Relaxed crystal structures

Mo3As (Pm-3n), relaxed in r2SCAN:
{"group": "Pm-3n", "cell": {"a": 4.935}, "sites": [["Mo", "6c", 0.25, 0, 0.5], ["As", "2a", 0, 0, 0]]}

Mo3Al (Pm-3n), relaxed in PBEsol:
{"group": "Pm-3n", "cell": {"a": 4.919}, "sites": [["Mo", "6c", 0.25, 0, 0.5], ["Al", "2a", 0, 0, 0]]}
